Relaxed crystal structures

Sr4SnO6 (R-3c), relaxed in HSE06:
{"group": "R-3c", "cell": {"a": 9.896, "c": 12.015}, "sites": [["Sr", "6a", 0, 0, 0.25], ["Sr", "18e", 0.3597, 0, 0.25], ["Sn", "6b", 0, 0, 0], ["O", "36f", 0.0282, 0.1846, 0.3988]]}

Zn4SiO6 (I-42d), relaxed in HSE06:
{"group": "I-42d", "cell": {"a": 4.637, "c": 24.886}, "sites": [["Si", "4a", 0, 0, 0], ["Zn", "8c", 0, 0, 0.1687], ["Zn", "8c", 0, 0, 0.3286], ["O", "16e", 0.2013, 0.2069, 0.0376], ["O", "8d", 0.7393, 0.25, 0.125]]}

Zn4SiO6 (P3), relaxed in HSE06:
{"group": "P3", "cell": {"a": 5.677, "c": 5.029}, "sites": [["Si", "1a", 0, 0, 0.107], ["Zn", "1b", "1/3", "2/3", 0.1279], ["Zn", "3d", 0.3418, 0.336, 0.6207], ["O", "3d", 0.2083, 0.3013, -0.0082], ["O", "1a", 0, 0, 0.4377], ["O", "1b", "1/3", "2/3", 0.5131], ["O", "1c", "2/3", "1/3", 0.5568]]}

Zn4GeO6 (P3), relaxed in HSE06:
{"group": "P3", "cell": {"a": 5.724, "c": 5.153}, "sites": [["Ge", "1a", 0, 0, 0.11], ["Zn", "1b", "1/3", "2/3", 0.1317], ["Zn", "3d", 0.3477, 0.3422, 0.6202], ["O", "3d", 0.2315, 0.3151, -0.0143], ["O", "1a", 0, 0, 0.4565], ["O", "1b", "1/3", "2/3", 0.5077], ["O", "1c", "2/3", "1/3", 0.5501]]}

Mg4GeO6 (R-3m), relaxed in HSE06:
{"group": "R-3m", "cell": {"a": 6.034, "c": 21.691}, "sites": [["Ge", "6c", 0, 0, 0.1476], ["Mg", "6c", 0, 0, 0.4078], ["Mg", "18h", 0.8289, 0.1711, 0.0512], ["O", "6c", 0, 0, 0.2272], ["O", "18h", 0.1496, 0.8504, 0.1086], ["O", "3a", 0, 0, 0], ["O", "9e", 0.5, 0, 0]]}

Be4GeO6 (P3), relaxed in HSE06:
{"group": "P3", "cell": {"a": 4.88, "c": 4.55}, "sites": [["Ge", "1a", 0, 0, 0.135], ["Be", "1b", "1/3", "2/3", 0.1413], ["Be", "3d", 0.3657, 0.3612, 0.6467], ["O", "3d", 0.3004, 0.3527, -0.0015], ["O", "1a", 0, 0, 0.5243], ["O", "1b", "1/3", "2/3", 0.5069], ["O", "1c", "2/3", "1/3", 0.5703]]}

Zn4GeO6 (I-42d), relaxed in HSE06:
{"group": "I-42d", "cell": {"a": 4.651, "c": 25.747}, "sites": [["Ge", "4a", 0, 0, 0], ["Zn", "8c", 0, 0, 0.1672], ["Zn", "8c", 0, 0, 0.3307], ["O", "16e", 0.2132, 0.2175, 0.0403], ["O", "8d", 0.7413, 0.25, 0.125]]}

Zn4GeO6 (R3), relaxed in HSE06:
{"group": "R3", "cell": {"a": 5.699, "c": 15.306}, "sites": [["Ge", "3a", 0, 0, 0.0367], ["Zn", "3a", 0, 0, 0.3817], ["Zn", "9b", 0.351, 0.3391, 0.205], ["O", "9b", 0.2439, 0.3189, -0.0013], ["O", "3a", 0, 0, 0.1545], ["O", "3a", 0, 0, 0.5099], ["O", "3a", 0, 0, 0.8343]]}

Zn4SiO6 (I-4), relaxed in HSE06:
{"group": "I-4", "cell": {"a": 5.712, "c": 7.84}, "sites": [["Si", "2b", 0, 0, 0.5], ["Zn", "8g", 0.1653, 0.2033, 0.1654], ["O", "8g", 0.4977, 0.2747, 0.1259], ["O", "2a", 0, 0, 0], ["O", "2c", 0, 0.5, 0.25]]}

Ca4SnO6 (R-3c), relaxed in HSE06:
{"group": "R-3c", "cell": {"a": 9.506, "c": 11.351}, "sites": [["Ca", "6a", 0, 0, 0.25], ["Ca", "18e", 0.3503, 0, 0.25], ["Sn", "6b", 0, 0, 0], ["O", "36f", 0.0346, 0.191, 0.3938]]}

Zn4GeO6 (P3), relaxed in r2SCAN:
{"group": "P3", "cell": {"a": 5.693, "c": 5.125}, "sites": [["Ge", "1a", 0, 0, 0.11], ["Zn", "1b", "1/3", "2/3", 0.1313], ["Zn", "3d", 0.3482, 0.3414, 0.6179], ["O", "3d", 0.2395, 0.3159, -0.0136], ["O", "1a", 0, 0, 0.4594], ["O", "1b", "1/3", "2/3", 0.5086], ["O", "1c", "2/3", "1/3", 0.5382]]}
